Relaxed surfaces of Co13Ni3 (Amm2)

Miller indices refer to the conventional cell with roughly a = 5.0 Å, b = 8.1 Å, c = 8.6 Å. A slab's termination, or an adsorbate's site, needn't be the most stable one. Unless it was free, the lattice is the bulk crystal's, which may come from another functional.

A (010) slab (39 Co and 9 Ni atoms, net moment 73.4 μB), relaxed in RPBE with the first 24 atoms held:
48
Lattice="5.0345 0 0 0 8.7286 0 0 0 24.2023" pbc="T T F"
Ni 2.517 -0.001 5.772
Ni 1.261 2.188 5.764
Ni 3.773 2.188 5.764
Co 0 4.357 5.822
Co 2.517 4.364 5.806
Co 1.267 6.553 5.82
Co 3.768 6.553 5.82
Co 0 8.724 5.827
Co 1.262 0.73 7.777
Co 3.772 0.73 7.777
Co 0 2.904 7.771
Co 2.517 2.913 7.772
Co 1.258 5.096 7.777
Co 3.776 5.096 7.777
Co 0 7.278 7.782
Co 2.517 7.285 7.775
Co 0 0.006 9.831
Co 2.517 0.008 9.831
Co 1.266 2.189 9.831
Co 3.769 2.189 9.831
Co 0 4.358 9.831
Ni 2.517 4.363 9.831
Ni 1.259 6.552 9.831
Ni 3.776 6.552 9.831
Co 0 2.909 11.849
Co 1.26 0.733 11.857
Co 3.774 0.733 11.857
Co 2.517 2.919 11.859
Co 1.258 5.096 11.863
Co 3.776 5.096 11.863
Co 0 7.273 11.866
Co 2.517 7.28 11.862
Ni 1.258 2.188 13.897
Ni 3.777 2.188 13.897
Co 0 4.368 13.91
Co 2.517 4.372 13.928
Co 1.262 6.547 13.927
Co 3.772 6.547 13.927
Co 0 8.722 13.908
Ni 2.517 8.723 13.899
Co 1.257 0.732 15.887
Co 3.778 0.732 15.887
Co 0 2.914 15.902
Co 2.517 2.921 15.894
Co 1.255 5.094 15.911
Co 3.78 5.094 15.911
Co 0 7.275 15.908
Co 2.517 7.276 15.904

A (010) slab with O added as an adsorbate (78 Co, 18 Ni and 1 O atoms, net moment 148.1 μB), relaxed in RPBE with the first 48 atoms held:
97
Lattice="-10.069 0 0 -5.0345 -8.7286 0 0 0 24.2023" pbc="T T F"
Ni -11.33 -6.541 5.764
Ni -8.808 -6.541 5.764
Ni -6.296 -6.541 5.764
Ni -3.773 -6.541 5.764
Co -10.069 -4.372 5.822
Co -7.552 -4.364 5.806
Co -5.035 -4.372 5.822
Co -2.517 -4.364 5.806
Co -8.802 -2.175 5.82
Co -6.301 -2.175 5.82
Co -3.768 -2.175 5.82
Co -1.267 -2.175 5.82
Co -10.069 -0.005 5.827
Ni -7.552 -0.001 5.772
Co -5.035 -0.005 5.827
Ni -2.517 -0.001 5.772
Co -13.841 -7.998 7.777
Co -11.331 -7.998 7.777
Co -8.807 -7.998 7.777
Co -6.297 -7.998 7.777
Co -12.586 -5.816 7.772
Co -10.069 -5.825 7.771
Co -7.552 -5.816 7.772
Co -5.035 -5.825 7.771
Co -11.327 -3.633 7.777
Co -8.811 -3.633 7.777
Co -6.293 -3.633 7.777
Co -3.776 -3.633 7.777
Co -10.069 -1.45 7.782
Co -5.035 -1.45 7.782
Co -7.552 -1.443 7.775
Co -2.517 -1.443 7.775
Co -12.586 -8.72 9.831
Co -10.069 -8.722 9.831
Co -7.552 -8.72 9.831
Co -5.035 -8.722 9.831
Co -13.838 -6.539 9.831
Co -11.335 -6.539 9.831
Co -8.803 -6.539 9.831
Co -6.3 -6.539 9.831
Co -10.069 -4.371 9.831
Ni -7.552 -4.365 9.831
Co -5.035 -4.371 9.831
Ni -2.517 -4.365 9.831
Ni -8.81 -2.176 9.831
Ni -6.293 -2.176 9.831
Ni -3.776 -2.176 9.831
Ni -1.259 -2.176 9.831
Co -10.069 -5.814 11.849
Co -13.843 -7.99 11.867
Co -11.33 -7.992 11.858
Co -8.808 -7.992 11.858
Co -6.295 -7.99 11.867
Co -12.589 -5.804 11.86
Co -7.549 -5.804 11.86
Co -5.035 -5.818 11.852
Co -11.329 -3.626 11.862
Co -8.809 -3.626 11.862
Co -6.292 -3.627 11.856
Co -3.777 -3.627 11.856
Co -10.069 -1.452 11.872
Co -5.035 -1.45 11.859
Co -7.554 -1.441 11.868
Co -2.515 -1.441 11.868
Ni -12.592 -8.715 13.911
Co -10.069 -8.721 13.898
Ni -7.546 -8.715 13.911
Co -5.035 -8.722 13.893
Ni -11.327 -6.525 13.89
Ni -8.811 -6.525 13.89
Ni -6.292 -6.536 13.911
Ni -3.777 -6.536 13.911
Co -10.069 -4.344 13.898
Co -7.551 -4.339 13.918
Co -5.035 -4.345 13.897
Co -2.518 -4.339 13.918
Co -8.813 -2.156 13.937
Co -6.295 -2.166 13.913
Co -3.774 -2.166 13.913
Co -1.256 -2.156 13.937
Co -11.315 -7.974 15.876
Co -8.823 -7.974 15.876
Co -12.576 -5.786 15.882
Co -10.069 -5.797 15.898
Co -7.562 -5.786 15.882
Co -5.035 -5.738 15.881
Co -11.323 -3.625 15.896
Co -8.815 -3.625 15.896
Co -6.295 -3.621 15.898
Co -3.774 -3.621 15.898
Co -7.504 -1.467 15.885
Co -2.565 -1.467 15.885
Co -5.035 -1.432 15.896
Co -13.798 -7.954 15.964
Co -6.34 -7.954 15.964
Co -10.069 -1.487 15.987
O -5.035 -8.693 17.087

A (010) slab with O added as an adsorbate (78 Co, 18 Ni and 1 O atoms, net moment 148.1 μB), relaxed in RPBE with the first 48 atoms held:
97
Lattice="-10.069 0 0 -5.0345 -8.7286 0 0 0 24.2023" pbc="T T F"
Ni -11.33 -6.541 5.764
Ni -8.808 -6.541 5.764
Ni -6.296 -6.541 5.764
Ni -3.773 -6.541 5.764
Co -10.069 -4.372 5.822
Co -7.552 -4.364 5.806
Co -5.035 -4.372 5.822
Co -2.517 -4.364 5.806
Co -8.802 -2.175 5.82
Co -6.301 -2.175 5.82
Co -3.768 -2.175 5.82
Co -1.267 -2.175 5.82
Co -10.069 -0.005 5.827
Ni -7.552 -0.001 5.772
Co -5.035 -0.005 5.827
Ni -2.517 -0.001 5.772
Co -13.841 -7.998 7.777
Co -11.331 -7.998 7.777
Co -8.807 -7.998 7.777
Co -6.297 -7.998 7.777
Co -12.586 -5.816 7.772
Co -10.069 -5.825 7.771
Co -7.552 -5.816 7.772
Co -5.035 -5.825 7.771
Co -11.327 -3.633 7.777
Co -8.811 -3.633 7.777
Co -6.293 -3.633 7.777
Co -3.776 -3.633 7.777
Co -10.069 -1.45 7.782
Co -5.035 -1.45 7.782
Co -7.552 -1.443 7.775
Co -2.517 -1.443 7.775
Co -12.586 -8.72 9.831
Co -10.069 -8.722 9.831
Co -7.552 -8.72 9.831
Co -5.035 -8.722 9.831
Co -13.838 -6.539 9.831
Co -11.335 -6.539 9.831
Co -8.803 -6.539 9.831
Co -6.3 -6.539 9.831
Co -10.069 -4.371 9.831
Ni -7.552 -4.365 9.831
Co -5.035 -4.371 9.831
Ni -2.517 -4.365 9.831
Ni -8.81 -2.176 9.831
Ni -6.293 -2.176 9.831
Ni -3.776 -2.176 9.831
Ni -1.259 -2.176 9.831
Co -6.293 -7.992 11.85
Co -5.031 -5.818 11.849
Co -13.838 -7.991 11.857
Co -11.326 -7.994 11.864
Co -8.811 -7.992 11.859
Co -12.584 -5.805 11.865
Co -10.067 -5.814 11.858
Co -7.552 -5.808 11.859
Co -11.326 -3.631 11.869
Co -8.812 -3.629 11.861
Co -6.292 -3.629 11.862
Co -3.773 -3.629 11.862
Co -10.068 -1.452 11.856
Co -5.032 -1.451 11.864
Co -7.551 -1.443 11.862
Co -2.516 -1.444 11.854
Ni -12.573 -8.721 13.911
Co -10.072 -8.719 13.921
Ni -7.547 -8.726 13.883
Ni -13.833 -6.528 13.907
Ni -11.324 -6.533 13.893
Ni -8.815 -6.529 13.908
Ni -6.289 -6.534 13.886
Co -12.581 -4.36 13.943
Co -10.068 -4.363 13.922
Co -5.031 -4.355 13.899
Co -7.549 -4.35 13.916
Co -8.807 -2.172 13.913
Co -6.294 -2.172 13.916
Co -3.768 -2.172 13.911
Co -1.259 -2.17 13.911
Co -10.068 0 13.891
Co -13.899 -8.019 15.864
Co -8.765 -8.019 15.87
Co -6.293 -7.982 15.872
Co -7.538 -5.79 15.881
Co -5.041 -5.8 15.89
Co -11.321 -3.572 15.882
Co -8.8 -3.62 15.894
Co -6.287 -3.626 15.909
Co -3.788 -3.62 15.894
Co -7.551 -1.456 15.89
Co -5.035 -1.455 15.892
Co -10.063 -1.448 15.894
Co -2.522 -1.443 15.884
Co -11.336 -8.046 15.976
Co -12.648 -5.78 15.977
Co -9.997 -5.779 15.981
O -11.32 -6.522 17.078

A (010) slab with O added as an adsorbate (78 Co, 18 Ni and 1 O atoms, net moment 148.3 μB), relaxed in RPBE with the first 48 atoms held:
97
Lattice="-10.069 0 0 -5.0345 -8.7286 0 0 0 24.2023" pbc="T T F"
Co -13.847 -7.997 5.809
Co -11.326 -7.997 5.809
Co -8.812 -7.997 5.809
Co -6.291 -7.997 5.809
Co -12.586 -5.807 5.804
Co -10.069 -5.814 5.795
Co -7.552 -5.807 5.804
Co -5.035 -5.814 5.795
Co -11.324 -3.635 5.787
Co -8.814 -3.635 5.787
Co -6.289 -3.635 5.787
Co -3.78 -3.635 5.787
Co -10.069 -1.455 5.79
Co -7.552 -1.454 5.794
Co -5.035 -1.455 5.79
Co -2.517 -1.454 5.794
Ni -11.327 -6.541 7.799
Ni -8.811 -6.541 7.799
Ni -6.292 -6.541 7.799
Ni -3.777 -6.541 7.799
Co -10.069 -4.36 7.787
Co -7.552 -4.357 7.769
Co -5.035 -4.36 7.787
Co -2.517 -4.357 7.769
Co -8.807 -2.182 7.771
Co -6.297 -2.182 7.771
Co -3.772 -2.182 7.771
Co -1.262 -2.182 7.771
Co -10.069 -0.007 7.788
Ni -7.552 -0.006 7.798
Co -5.035 -0.007 7.788
Ni -2.517 -0.006 7.798
Co -13.844 -7.995 9.838
Co -11.328 -7.995 9.838
Co -8.81 -7.995 9.838
Co -6.294 -7.995 9.838
Co -12.586 -5.81 9.836
Co -10.069 -5.818 9.843
Co -7.552 -5.81 9.836
Co -5.035 -5.818 9.843
Co -11.328 -3.631 9.835
Co -8.81 -3.631 9.835
Co -6.294 -3.631 9.835
Co -3.775 -3.631 9.835
Co -10.069 -1.454 9.831
Co -5.035 -1.454 9.831
Co -7.552 -1.446 9.837
Co -2.517 -1.446 9.837
Co -12.587 -8.722 11.859
Co -10.071 -8.721 11.86
Co -5.033 -8.721 11.86
Co -13.835 -6.536 11.875
Co -11.338 -6.536 11.875
Co -8.804 -6.537 11.869
Co -6.3 -6.537 11.869
Co -10.074 -4.367 11.861
Ni -7.552 -4.366 11.864
Co -5.03 -4.367 11.861
Ni -2.518 -4.366 11.881
Ni -8.81 -2.175 11.864
Ni -6.294 -2.175 11.864
Ni -3.775 -2.178 11.879
Ni -1.26 -2.178 11.879
Co -2.518 -0.001 11.874
Co -13.839 -7.998 13.917
Co -11.335 -7.998 13.917
Co -8.81 -8 13.91
Co -6.295 -8.001 13.91
Co -12.587 -5.8 13.934
Co -10.07 -5.829 13.91
Co -7.552 -5.817 13.921
Co -5.034 -5.829 13.91
Co -11.334 -3.63 13.944
Co -8.81 -3.632 13.9
Co -6.294 -3.632 13.9
Co -3.771 -3.63 13.944
Co -10.075 -1.452 13.909
Co -5.03 -1.452 13.909
Co -2.518 -1.45 13.948
Co -7.552 -1.44 13.913
Co -10.032 -4.395 15.846
Co -5.073 -4.395 15.846
Ni -7.552 -8.685 15.912
Ni -13.841 -6.543 15.923
Ni -11.332 -6.543 15.923
Ni -8.807 -6.546 15.925
Ni -6.297 -6.546 15.925
Co -7.552 -4.364 15.877
Co -8.8 -2.178 15.857
Co -6.305 -2.178 15.857
Co -10.067 -0.004 15.852
Ni -7.552 -0.005 15.921
Co -5.038 -0.004 15.852
Co -12.587 -4.393 16.023
Co -11.281 -2.169 15.977
Co -3.824 -2.169 15.977
O -2.518 -2.861 17.124

A (010) slab (39 Co and 9 Ni atoms, net moment 77.2 μB), relaxed in r2SCAN with the first 16 atoms held:
48
Lattice="4.9399 0 0 0 8.5808 0 0 0 24.0517" pbc="T T F"
Co 1.234 0.724 11.028
Co 3.706 0.724 11.028
Co 0 2.858 11.033
Co 2.47 2.877 11.026
Co 1.234 5.015 11.025
Co 3.706 5.015 11.025
Co 0 7.149 11.02
Co 2.47 7.168 11.027
Ni 2.47 0.005 13.032
Ni 1.239 2.143 13.032
Ni 3.701 2.143 13.032
Co 0 4.277 13.032
Co 2.47 4.295 13.032
Co 1.247 6.451 13.032
Co 3.693 6.451 13.032
Co 0 8.567 13.032
Co 1.229 0.725 7.037
Co 3.711 0.725 7.037
Co 0 2.861 7.025
Co 2.47 2.874 7.043
Co 1.236 5.01 7.069
Co 3.704 5.01 7.069
Co 0 7.145 7.051
Co 2.47 7.166 7.063
Co 2.47 0.001 8.979
Co 1.243 2.152 8.974
Co 3.697 2.152 8.974
Co 0 4.275 9.004
Ni 2.47 4.288 9.023
Ni 1.236 6.434 9.022
Ni 3.704 6.434 9.022
Co 0 8.566 9.006
Co 0 2.87 15.043
Co 1.234 0.722 15.056
Co 3.706 0.722 15.056
Co 2.47 2.884 15.053
Co 1.235 5.011 15.063
Co 3.704 5.011 15.063
Co 0 7.142 15.077
Co 2.47 7.16 15.06
Co 1.243 2.162 16.967
Co 3.696 2.162 16.967
Co 0 4.297 16.971
Ni 2.47 4.31 17.03
Ni 1.243 6.433 17.044
Ni 3.697 6.433 17.044
Co 0 8.558 16.975
Co 2.47 8.568 16.996

A (001) slab (39 Co and 9 Ni atoms, net moment 78.5 μB), relaxed in r2SCAN with the first 16 atoms held:
48
Lattice="4.9399 0 0 0 8.0203 0 0 0 25.4723" pbc="T T F"
Ni 1.239 0 11.3
Ni 3.701 0 11.3
Co 1.247 4.01 11.318
Co 3.693 4.01 11.318
Co 0 1.999 12.016
Co 2.47 2.005 12.035
Co 0 6.022 12.016
Co 2.47 6.015 12.035
Co 0 0 13.435
Co 0 4.01 13.434
Co 2.47 0 13.453
Ni 2.47 4.01 13.453
Co 1.234 2.006 14.172
Co 3.706 2.006 14.172
Co 1.234 6.014 14.172
Co 3.706 6.014 14.172
Co 1.236 0 7.103
Co 3.704 0 7.103
Ni 1.239 4.01 7.064
Ni 3.701 4.01 7.064
Co 0 2.018 7.712
Co 2.47 2.011 7.731
Co 0 6.002 7.712
Co 2.47 6.009 7.731
Co 0 0 9.142
Co 0 4.01 9.144
Co 2.47 4.01 9.144
Ni 2.47 0 9.157
Co 1.234 2.006 9.878
Co 3.706 2.006 9.878
Co 1.234 6.015 9.878
Co 3.706 6.015 9.878
Co 1.243 0 15.622
Co 3.697 0 15.622
Ni 1.238 4.01 15.597
Ni 3.702 4.01 15.597
Co 0 2.013 16.314
Co 2.47 1.999 16.329
Co 0 6.007 16.314
Co 2.47 6.021 16.329
Co 0 0 17.732
Co 0 4.01 17.732
Ni 2.47 0 17.789
Co 2.47 4.01 17.754
Co 1.238 2.002 18.375
Co 3.702 2.002 18.375
Co 1.238 6.018 18.375
Co 3.702 6.018 18.375

A (111) slab (39 Co and 9 Ni atoms, net moment 78.1 μB), relaxed in r2SCAN with the first 16 atoms held:
48
Lattice="5.8727 0 0 0.3962 7.6639 0 0 0 23.7903" pbc="T T F"
Ni 4.307 1.267 10.789
Co 5.883 3.191 10.787
Co 1.556 5.099 10.809
Co 3.131 7.014 10.795
Co 0.839 0.891 11.112
Co 2.42 2.808 11.11
Co 3.975 4.721 11.112
Co 5.536 6.634 11.115
Co 2.748 0.951 12.676
Ni 4.307 2.864 12.684
Ni 5.869 4.773 12.684
Co 1.556 6.677 12.679
Co 5.149 0.576 12.992
Co 0.839 2.482 12.999
Co 2.401 4.394 13.004
Co 3.975 6.314 13.001
Co 0.039 0.094 7.069
Co 1.624 2.005 7.064
Co 3.142 3.949 7.055
Ni 4.776 5.738 7.072
Co 5.535 3.381 7.311
Co 1.245 5.335 7.346
Co 2.868 7.203 7.312
Co 3.97 1.501 7.364
Ni 5.866 1.605 8.918
Co 1.536 3.499 8.904
Co 3.156 5.434 8.932
Ni 4.705 7.345 8.909
Co 2.389 1.206 9.217
Co 3.961 3.137 9.196
Co 5.554 5.048 9.204
Co 1.24 6.967 9.172
Co 1.152 0.634 14.606
Co 2.737 2.537 14.58
Ni 4.301 4.445 14.562
Co 5.879 6.383 14.603
Co 3.593 0.235 14.898
Co 5.137 2.142 14.892
Co 0.828 4.068 14.886
Co 2.426 5.992 14.886
Co 2.693 4.16 16.409
Ni 4.294 6.023 16.448
Ni 5.472 0.288 16.477
Co 1.131 2.238 16.451
Co 3.593 1.777 16.741
Co 5.105 3.693 16.719
Co 0.821 5.634 16.711
Co 2.419 7.59 16.689
